Relaxed structures from a DFT study of interstitial F at the 1/2⟨110⟩ 60° dislocation in Rh (Fm-3m)

They can include metastable forms and reference structures, such as a clean host or a free molecule. Learned potentials proposed many of the starting structures, and made any amorphous part.

The defect in the dipole's cell (FRh630), relaxed in PBEsol with the first 414 atoms held:
631
Lattice="40.6923 0 -0.6684 1.2043 26.2167 0.6924 0 0 8.0214" pbc="T T T"
Rh 39.639 9.877 -0.299
Rh 38.204 7.618 -0.202
Rh 35.098 9.699 -0.171
Rh 36.579 11.949 -0.233
Rh 33.527 14.043 -0.163
Rh 33.828 0.95 -0.06
Rh 30.61 3.037 -0.112
Rh 35.337 3.162 -0.056
Rh 27.461 5.187 -0.125
Rh 32.133 5.243 -0.098
Rh 36.815 5.379 -0.078
Rh 24.398 7.395 -0.107
Rh 29.011 7.377 -0.102
Rh 19.806 7.525 -0.113
Rh 33.62 7.463 -0.122
Rh 25.966 9.565 -0.075
Rh 30.534 9.587 -0.102
Rh 21.406 9.667 -0.066
Rh 32.038 11.811 -0.119
Rh 38.6 1.124 0.007
Rh 40.088 3.338 0.003
Rh 2.021 7.829 0.24
Rh 0.868 5.543 0.703
Rh 35.343 20.712 0.672
Rh 36.815 22.917 0.705
Rh 38.303 25.131 0.701
Rh 2.701 1.299 0.774
Rh 40.088 20.876 0.786
Rh 41.566 23.092 0.764
Rh 7.524 1.367 0.937
Rh 4.237 3.482 0.891
Rh 40.325 14.306 0.942
Rh 38.699 18.637 0.91
Rh 12.33 1.321 1.006
Rh 9.119 3.534 1.036
Rh 40.47 7.722 1.049
Rh 38.845 12.043 1.031
Rh 37.264 16.377 1.008
Rh 13.991 3.427 1.091
Rh 5.761 5.64 1.101
Rh 37.373 9.78 1.11
Rh 35.793 14.118 1.095
Rh 25.124 5.201 1.198
Rh 29.797 5.202 1.227
Rh 20.435 5.313 1.179
Rh 34.471 5.305 1.249
Rh 15.682 5.508 1.171
Rh 10.679 5.668 1.161
Rh 22.096 7.448 1.227
Rh 26.704 7.371 1.234
Rh 31.317 7.41 1.23
Rh 35.918 7.533 1.186
Rh 17.535 7.624 1.223
Rh 13.092 7.872 1.235
Rh 32.817 9.634 1.207
Rh 34.31 11.87 1.167
Rh 36.211 1.033 1.312
Rh 32.972 3.09 1.255
Rh 37.709 3.246 1.306
Rh 39.172 5.462 1.281
Rh 8.712 7.89 1.279
Rh 23.683 9.601 1.267
Rh 28.251 9.561 1.252
Rh 19.139 9.757 1.275
Rh 14.644 9.988 1.295
Rh 10.167 10.113 1.344
Rh 16.198 12.118 1.341
Rh 4.257 7.856 1.431
Rh 5.706 10.07 1.444
Rh 7.198 12.293 1.428
Rh 11.697 12.292 1.371
Rh 13.247 14.443 1.402
Rh 8.709 14.504 1.432
Rh 2.382 25.305 1.436
Rh 2.685 12.212 1.54
Rh 4.172 14.444 1.496
Rh 1.112 16.556 1.548
Rh 5.676 16.668 1.478
Rh 10.244 16.691 1.451
Rh 2.59 18.792 1.498
Rh 7.199 18.879 1.478
Rh 11.812 18.861 1.483
Rh 4.077 21.012 1.474
Rh 8.749 21.069 1.501
Rh 5.6 23.218 1.488
Rh 7.151 25.407 1.544
Rh 1.209 9.975 1.613
Rh 10.326 23.24 1.551
Rh 11.919 25.398 1.622
Rh 35.906 25.035 1.999
Rh 0.304 1.219 2.051
Rh 1.797 3.434 2.077
Rh 37.731 20.793 2.1
Rh 39.194 23.009 2.075
Rh 40.692 25.222 2.07
Rh 5.11 1.342 2.204
Rh 40.986 18.722 2.196
Rh 9.931 1.367 2.315
Rh 6.673 3.512 2.323
Rh 3.327 5.594 2.303
Rh 41.111 12.137 2.288
Rh 39.531 16.474 2.272
Rh 36.434 18.532 2.334
Rh 16.392 3.313 2.441
Rh 11.568 3.517 2.406
Rh 39.639 9.877 2.374
Rh 36.579 11.949 2.441
Rh 38.059 14.212 2.351
Rh 35.003 16.28 2.438
Rh 27.461 5.187 2.549
Rh 18.073 5.403 2.511
Rh 13.223 5.612 2.504
Rh 8.193 5.663 2.482
Rh 38.204 7.618 2.472
Rh 35.098 9.699 2.502
Rh 33.527 14.043 2.511
Rh 33.828 0.95 2.613
Rh 30.61 3.037 2.562
Rh 35.337 3.162 2.617
Rh 32.133 5.243 2.576
Rh 36.815 5.379 2.596
Rh 24.398 7.395 2.567
Rh 29.011 7.377 2.572
Rh 19.806 7.525 2.561
Rh 33.62 7.463 2.552
Rh 15.296 7.746 2.563
Rh 10.905 7.923 2.589
Rh 25.966 9.565 2.599
Rh 30.534 9.587 2.572
Rh 21.406 9.667 2.608
Rh 16.886 9.868 2.619
Rh 32.038 11.811 2.554
Rh 38.6 1.124 2.681
Rh 40.088 3.338 2.677
Rh 6.492 7.859 2.666
Rh 7.936 10.096 2.723
Rh 12.404 10.082 2.652
Rh 13.949 12.223 2.691
Rh 9.446 12.31 2.731
Rh 15.511 14.36 2.73
Rh 4.946 12.263 2.812
Rh 6.442 14.485 2.795
Rh 10.978 14.492 2.751
Rh 3.393 16.621 2.843
Rh 7.96 16.694 2.798
Rh 12.528 16.655 2.783
Rh 4.893 18.845 2.82
Rh 9.506 18.885 2.816
Rh 1.739 20.95 2.801
Rh 6.413 21.054 2.822
Rh 3.238 23.165 2.794
Rh 4.764 25.371 2.82
Rh 2.021 7.829 2.913
Rh 3.464 10.04 2.855
Rh 1.901 14.385 2.884
Rh 11.086 21.055 2.852
Rh 7.963 23.243 2.859
Rh 12.687 23.206 2.908
Rh 9.538 25.418 2.928
Rh 14.3 25.339 2.979
Rh 35.343 20.712 3.346
Rh 2.701 1.299 3.447
Rh 0.868 5.543 3.376
Rh 36.815 22.917 3.379
Rh 41.566 23.092 3.438
Rh 38.303 25.131 3.375
Rh 40.088 20.876 3.459
Rh 7.524 1.367 3.611
Rh 4.237 3.482 3.565
Rh 40.325 14.306 3.616
Rh 38.699 18.637 3.584
Rh 12.33 1.321 3.679
Rh 9.119 3.534 3.71
Rh 40.47 7.722 3.722
Rh 38.845 12.043 3.705
Rh 37.264 16.377 3.682
Rh 13.991 3.427 3.765
Rh 15.682 5.508 3.845
Rh 5.761 5.64 3.775
Rh 10.679 5.668 3.835
Rh 37.373 9.78 3.784
Rh 34.31 11.87 3.84
Rh 35.793 14.118 3.769
Rh 32.972 3.09 3.929
Rh 25.124 5.201 3.871
Rh 29.797 5.202 3.901
Rh 20.435 5.313 3.852
Rh 34.471 5.305 3.923
Rh 22.096 7.448 3.901
Rh 26.704 7.371 3.908
Rh 31.317 7.41 3.904
Rh 35.918 7.533 3.86
Rh 17.535 7.624 3.897
Rh 13.092 7.872 3.909
Rh 23.683 9.601 3.941
Rh 28.251 9.561 3.926
Rh 32.817 9.634 3.881
Rh 19.139 9.757 3.949
Rh 36.211 1.033 3.985
Rh 37.709 3.246 3.98
Rh 39.172 5.462 3.955
Rh 8.712 7.89 3.953
Rh 14.644 9.988 3.969
Rh 10.167 10.113 4.018
Rh 16.198 12.118 4.015
Rh 11.697 12.292 4.044
Rh 4.257 7.856 4.105
Rh 5.706 10.07 4.117
Rh 7.198 12.293 4.102
Rh 13.247 14.443 4.076
Rh 8.709 14.504 4.106
Rh 10.244 16.691 4.125
Rh 4.077 21.012 4.148
Rh 2.382 25.305 4.11
Rh 2.685 12.212 4.213
Rh 4.172 14.444 4.17
Rh 1.112 16.556 4.222
Rh 5.676 16.668 4.152
Rh 2.59 18.792 4.172
Rh 7.199 18.879 4.152
Rh 11.812 18.861 4.156
Rh 8.749 21.069 4.175
Rh 5.6 23.218 4.161
Rh 10.326 23.24 4.225
Rh 7.151 25.407 4.217
Rh 1.209 9.975 4.286
Rh 11.919 25.398 4.295
Rh 0.304 1.219 4.725
Rh 39.194 23.009 4.749
Rh 35.906 25.035 4.672
Rh 40.692 25.222 4.744
Rh 1.797 3.434 4.751
Rh 37.731 20.793 4.774
Rh 5.11 1.342 4.877
Rh 39.531 16.474 4.946
Rh 40.986 18.722 4.87
Rh 9.931 1.367 4.989
Rh 6.672 3.512 4.996
Rh 3.327 5.594 4.977
Rh 39.639 9.877 5.048
Rh 41.111 12.137 4.962
Rh 38.059 14.212 5.025
Rh 36.434 18.532 5.008
Rh 16.392 3.313 5.115
Rh 11.568 3.517 5.079
Rh 38.204 7.618 5.146
Rh 36.579 11.949 5.114
Rh 35.003 16.28 5.112
Rh 30.61 3.037 5.236
Rh 27.461 5.187 5.223
Rh 32.133 5.243 5.25
Rh 18.073 5.403 5.184
Rh 13.223 5.612 5.177
Rh 8.193 5.663 5.156
Rh 24.398 7.395 5.241
Rh 29.011 7.377 5.246
Rh 19.806 7.525 5.234
Rh 33.62 7.463 5.226
Rh 15.296 7.746 5.237
Rh 30.534 9.587 5.246
Rh 35.098 9.699 5.176
Rh 32.038 11.811 5.228
Rh 33.527 14.043 5.185
Rh 33.828 0.95 5.287
Rh 35.337 3.162 5.291
Rh 40.088 3.338 5.35
Rh 36.815 5.379 5.27
Rh 6.492 7.859 5.34
Rh 10.905 7.923 5.263
Rh 25.966 9.565 5.272
Rh 21.406 9.667 5.282
Rh 16.886 9.868 5.293
Rh 12.404 10.082 5.325
Rh 38.6 1.124 5.354
Rh 7.936 10.096 5.397
Rh 13.949 12.223 5.365
Rh 9.446 12.31 5.404
Rh 15.511 14.36 5.403
Rh 10.978 14.492 5.425
Rh 3.464 10.04 5.529
Rh 4.946 12.263 5.486
Rh 6.442 14.485 5.469
Rh 3.393 16.621 5.517
Rh 7.96 16.694 5.472
Rh 12.528 16.655 5.456
Rh 4.893 18.845 5.494
Rh 9.506 18.885 5.49
Rh 1.739 20.95 5.475
Rh 6.413 21.054 5.496
Rh 11.086 21.055 5.526
Rh 3.238 23.165 5.468
Rh 7.963 23.243 5.533
Rh 4.764 25.371 5.494
Rh 2.021 7.829 5.587
Rh 1.901 14.385 5.557
Rh 12.687 23.206 5.582
Rh 9.538 25.418 5.602
Rh 14.3 25.339 5.653
Rh 0.868 5.543 6.05
Rh 35.343 20.712 6.02
Rh 38.303 25.131 6.049
Rh 2.701 1.299 6.121
Rh 40.088 20.876 6.133
Rh 36.815 22.917 6.052
Rh 41.566 23.092 6.112
Rh 4.237 3.482 6.239
Rh 7.524 1.367 6.284
Rh 40.325 14.306 6.29
Rh 38.699 18.637 6.258
Rh 12.33 1.321 6.353
Rh 13.991 3.427 6.438
Rh 9.119 3.534 6.383
Rh 5.761 5.64 6.449
Rh 40.47 7.722 6.396
Rh 38.845 12.043 6.378
Rh 35.793 14.118 6.442
Rh 37.264 16.377 6.356
Rh 25.124 5.201 6.545
Rh 20.435 5.313 6.526
Rh 15.682 5.508 6.518
Rh 10.679 5.668 6.509
Rh 35.918 7.533 6.533
Rh 37.373 9.78 6.457
Rh 34.31 11.87 6.514
Rh 32.972 3.09 6.603
Rh 29.797 5.202 6.575
Rh 34.471 5.305 6.596
Rh 39.172 5.462 6.629
Rh 22.096 7.448 6.574
Rh 26.704 7.371 6.581
Rh 31.317 7.41 6.577
Rh 17.535 7.624 6.571
Rh 8.712 7.89 6.627
Rh 13.092 7.872 6.583
Rh 23.683 9.601 6.614
Rh 28.251 9.561 6.599
Rh 32.817 9.634 6.554
Rh 19.139 9.757 6.622
Rh 14.644 9.988 6.643
Rh 36.211 1.033 6.659
Rh 37.709 3.246 6.654
Rh 10.167 10.113 6.691
Rh 16.198 12.118 6.689
Rh 11.697 12.292 6.718
Rh 4.257 7.856 6.778
Rh 5.706 10.071 6.791
Rh 7.198 12.293 6.775
Rh 4.172 14.444 6.843
Rh 13.247 14.443 6.75
Rh 8.709 14.504 6.78
Rh 5.676 16.668 6.826
Rh 10.244 16.691 6.799
Rh 2.59 18.792 6.846
Rh 7.199 18.879 6.826
Rh 11.812 18.861 6.83
Rh 4.077 21.012 6.821
Rh 8.749 21.069 6.848
Rh 5.6 23.218 6.835
Rh 2.382 25.305 6.784
Rh 2.685 12.212 6.887
Rh 1.112 16.556 6.895
Rh 10.326 23.24 6.898
Rh 7.151 25.407 6.891
Rh 1.209 9.975 6.96
Rh 11.919 25.398 6.969
Rh 35.906 25.035 7.346
Rh 0.304 1.219 7.398
Rh 1.797 3.434 7.424
Rh 37.731 20.793 7.447
Rh 39.194 23.009 7.422
Rh 40.692 25.222 7.417
Rh 40.986 18.722 7.544
Rh 5.11 1.342 7.551
Rh 41.111 12.137 7.635
Rh 39.531 16.474 7.62
Rh 9.931 1.367 7.662
Rh 6.672 3.512 7.67
Rh 3.327 5.594 7.651
Rh 38.059 14.212 7.698
Rh 36.434 18.532 7.681
Rh 16.392 3.313 7.788
Rh 11.568 3.517 7.753
Rh 8.193 5.663 7.829
Rh 35.003 16.28 7.785
Rh 18.073 5.403 7.858
Rh 13.223 5.612 7.851
Rh 15.296 7.746 7.911
Rh 10.905 7.924 7.936
Rh 6.492 7.859 8.014
Rh 16.886 9.868 7.967
Rh 12.404 10.082 7.999
Rh 13.949 12.223 8.038
Rh 7.936 10.096 8.07
Rh 9.446 12.31 8.078
Rh 15.511 14.36 8.078
Rh 6.442 14.485 8.143
Rh 10.978 14.492 8.1
Rh 7.96 16.694 8.146
Rh 12.528 16.655 8.131
Rh 1.739 20.95 8.149
Rh 3.238 23.165 8.142
Rh 3.464 10.04 8.202
Rh 4.946 12.263 8.16
Rh 1.901 14.385 8.232
Rh 3.393 16.621 8.191
Rh 4.893 18.845 8.168
Rh 9.506 18.885 8.164
Rh 6.413 21.054 8.171
Rh 11.086 21.055 8.2
Rh 7.963 23.243 8.207
Rh 4.764 25.371 8.168
Rh 12.687 23.206 8.256
Rh 14.3 25.339 8.327
Rh 9.538 25.418 8.276
Rh 19.52 1.014 -0.278
Rh 24.292 0.844 -0.234
Rh 29.066 0.854 -0.156
Rh 25.884 3.012 -0.169
Rh 21.159 3.11 -0.205
Rh 22.784 5.24 -0.148
Rh 27.503 11.746 -0.058
Rh 29.016 13.956 -0.055
Rh 22.963 11.812 -0.027
Rh 24.514 13.956 0.001
Rh 26.049 16.124 0.026
Rh 27.51 18.384 0.089
Rh 25.622 20.573 0.219
Rh 20.377 20.754 0.24
Rh 30.513 20.617 0.31
Rh 22.184 22.853 0.32
Rh 27.136 22.717 0.371
Rh 23.883 24.914 0.389
Rh 32.011 22.78 0.515
Rh 28.708 24.894 0.463
Rh 33.521 24.964 0.609
Rh 17.126 1.124 1.043
Rh 26.678 0.835 1.134
Rh 21.916 0.9 1.081
Rh 23.523 3.042 1.148
Rh 18.781 3.208 1.116
Rh 34.196 18.424 1.129
Rh 31.452 0.891 1.234
Rh 28.246 3.013 1.195
Rh 31.268 13.986 1.234
Rh 32.751 16.209 1.19
Rh 25.234 11.758 1.296
Rh 29.77 11.766 1.252
Rh 20.7 11.897 1.319
Rh 26.766 13.943 1.314
Rh 28.278 16.157 1.317
Rh 22.26 14.036 1.355
Rh 17.765 14.256 1.382
Rh 23.808 16.169 1.39
Rh 19.324 16.391 1.426
Rh 14.803 16.586 1.441
Rh 25.313 18.32 1.447
Rh 29.732 18.383 1.366
Rh 20.922 18.519 1.477
Rh 16.389 18.731 1.489
Rh 18.04 20.857 1.546
Rh 13.404 21.011 1.528
Rh 28.104 20.595 1.585
Rh 23.007 20.651 1.557
Rh 19.77 22.958 1.615
Rh 15.04 23.144 1.587
Rh 24.678 22.703 1.67
Rh 21.463 25.038 1.697
Rh 16.679 25.255 1.66
Rh 32.942 20.663 1.787
Rh 29.582 22.753 1.76
Rh 26.298 24.877 1.758
Rh 31.119 24.921 1.865
Rh 34.433 22.832 1.977
Rh 24.293 0.845 2.44
Rh 19.52 1.016 2.399
Rh 14.728 1.231 2.364
Rh 29.065 0.853 2.518
Rh 25.885 3.013 2.505
Rh 21.159 3.111 2.468
Rh 22.784 5.241 2.525
Rh 27.503 11.746 2.615
Rh 22.963 11.813 2.645
Rh 29.016 13.956 2.615
Rh 30.51 16.175 2.597
Rh 31.967 18.388 2.598
Rh 18.446 12.002 2.666
Rh 24.513 13.959 2.676
Rh 20.011 14.143 2.707
Rh 26.05 16.125 2.692
Rh 21.566 16.269 2.747
Rh 17.07 16.498 2.773
Rh 23.127 18.381 2.81
Rh 27.508 18.374 2.757
Rh 18.66 18.633 2.818
Rh 14.104 18.805 2.823
Rh 25.605 20.56 2.881
Rh 20.4 20.752 2.857
Rh 15.723 20.944 2.878
Rh 17.401 23.059 2.938
Rh 30.527 20.612 2.966
Rh 27.135 22.703 3.046
Rh 22.201 22.854 2.96
Rh 19.068 25.151 3.012
Rh 23.89 24.908 3.064
Rh 28.707 24.89 3.134
Rh 32.013 22.783 3.183
Rh 33.522 24.965 3.281
Rh 17.126 1.124 3.718
Rh 26.671 0.832 3.806
Rh 21.912 0.907 3.754
Rh 23.525 3.043 3.821
Rh 18.781 3.209 3.791
Rh 34.194 18.425 3.804
Rh 31.455 0.893 3.907
Rh 28.246 3.014 3.869
Rh 29.769 11.769 3.927
Rh 31.267 13.988 3.908
Rh 32.75 16.209 3.863
Rh 25.233 11.76 3.969
Rh 20.699 11.896 3.992
Rh 26.768 13.934 3.987
Rh 22.258 14.028 4.03
Rh 28.279 16.149 3.987
Rh 29.746 18.375 4.029
Rh 17.762 14.249 4.056
Rh 23.811 16.154 4.055
Rh 19.318 16.385 4.099
Rh 14.803 16.586 4.115
Rh 25.328 18.292 4.117
Rh 22.573 20.615 4.12
Rh 20.89 18.516 4.153
Rh 16.389 18.729 4.16
Rh 28.189 20.582 4.246
Rh 18.066 20.857 4.206
Rh 13.409 21.012 4.203
Rh 24.703 22.716 4.34
Rh 19.786 22.962 4.285
Rh 15.04 23.145 4.263
Rh 16.679 25.255 4.334
Rh 29.61 22.765 4.432
Rh 26.299 24.876 4.431
Rh 21.468 25.034 4.367
Rh 32.916 20.662 4.458
Rh 31.13 24.929 4.539
Rh 34.427 22.828 4.65
Rh 14.727 1.232 5.037
Rh 24.288 0.847 5.113
Rh 19.522 1.011 5.07
Rh 21.159 3.11 5.142
Rh 29.072 0.861 5.192
Rh 25.885 3.013 5.179
Rh 22.784 5.241 5.199
Rh 27.503 11.747 5.289
Rh 22.963 11.81 5.319
Rh 18.444 11.996 5.339
Rh 24.514 13.953 5.349
Rh 29.016 13.957 5.291
Rh 30.509 16.175 5.273
Rh 31.967 18.385 5.275
Rh 20.008 14.138 5.381
Rh 26.052 16.119 5.369
Rh 21.558 16.257 5.422
Rh 17.068 16.497 5.447
Rh 27.54 18.338 5.42
Rh 23.102 18.288 5.464
Rh 18.651 18.631 5.499
Rh 14.106 18.806 5.497
Rh 15.749 20.945 5.547
F 24.034 20.357 5.591
Rh 26.019 20.523 5.555
Rh 20.357 20.753 5.558
Rh 22.202 22.838 5.637
Rh 17.409 23.061 5.611
Rh 30.525 20.617 5.654
Rh 27.201 22.77 5.733
Rh 23.881 24.903 5.733
Rh 19.068 25.151 5.686
Rh 28.733 24.91 5.81
Rh 32.013 22.787 5.86
Rh 33.523 24.966 5.956
Rh 21.911 0.908 6.428
Rh 17.126 1.123 6.39
Rh 26.673 0.833 6.482
Rh 23.526 3.042 6.496
Rh 28.246 3.014 6.543
Rh 18.78 3.209 6.465
Rh 32.75 16.209 6.537
Rh 34.193 18.425 6.478
Rh 31.455 0.893 6.582
Rh 25.234 11.759 6.644
Rh 29.769 11.769 6.6
Rh 31.267 13.988 6.582
Rh 20.698 11.896 6.666
Rh 26.768 13.934 6.663
Rh 22.259 14.027 6.703
Rh 17.763 14.251 6.73
Rh 28.279 16.149 6.669
Rh 23.811 16.153 6.746
Rh 29.742 18.381 6.719
Rh 19.32 16.387 6.775
Rh 14.803 16.586 6.79
Rh 25.339 18.292 6.791
Rh 20.898 18.526 6.833
Rh 16.387 18.728 6.838
Rh 28.169 20.602 6.943
Rh 18.062 20.858 6.899
Rh 13.411 21.011 6.874
Rh 15.041 23.145 6.934
Rh 22.56 20.664 7.034
Rh 24.666 22.732 7.036
Rh 19.786 22.962 6.96
Rh 21.469 25.035 7.045
Rh 16.679 25.255 7.007
Rh 32.912 20.662 7.131
Rh 29.605 22.768 7.115
Rh 26.297 24.879 7.103
Rh 31.127 24.927 7.214
Rh 34.426 22.828 7.324
Rh 14.728 1.231 7.711
Rh 30.51 16.175 7.947
Rh 18.446 12.002 8.014
Rh 31.966 18.387 7.951
Rh 20.013 14.144 8.054
Rh 21.567 16.274 8.097
Rh 17.069 16.498 8.12
Rh 23.138 18.392 8.135
Rh 18.658 18.634 8.178
Rh 14.103 18.804 8.171
Rh 15.723 20.944 8.218
Rh 17.403 23.059 8.285
Rh 19.068 25.151 8.36
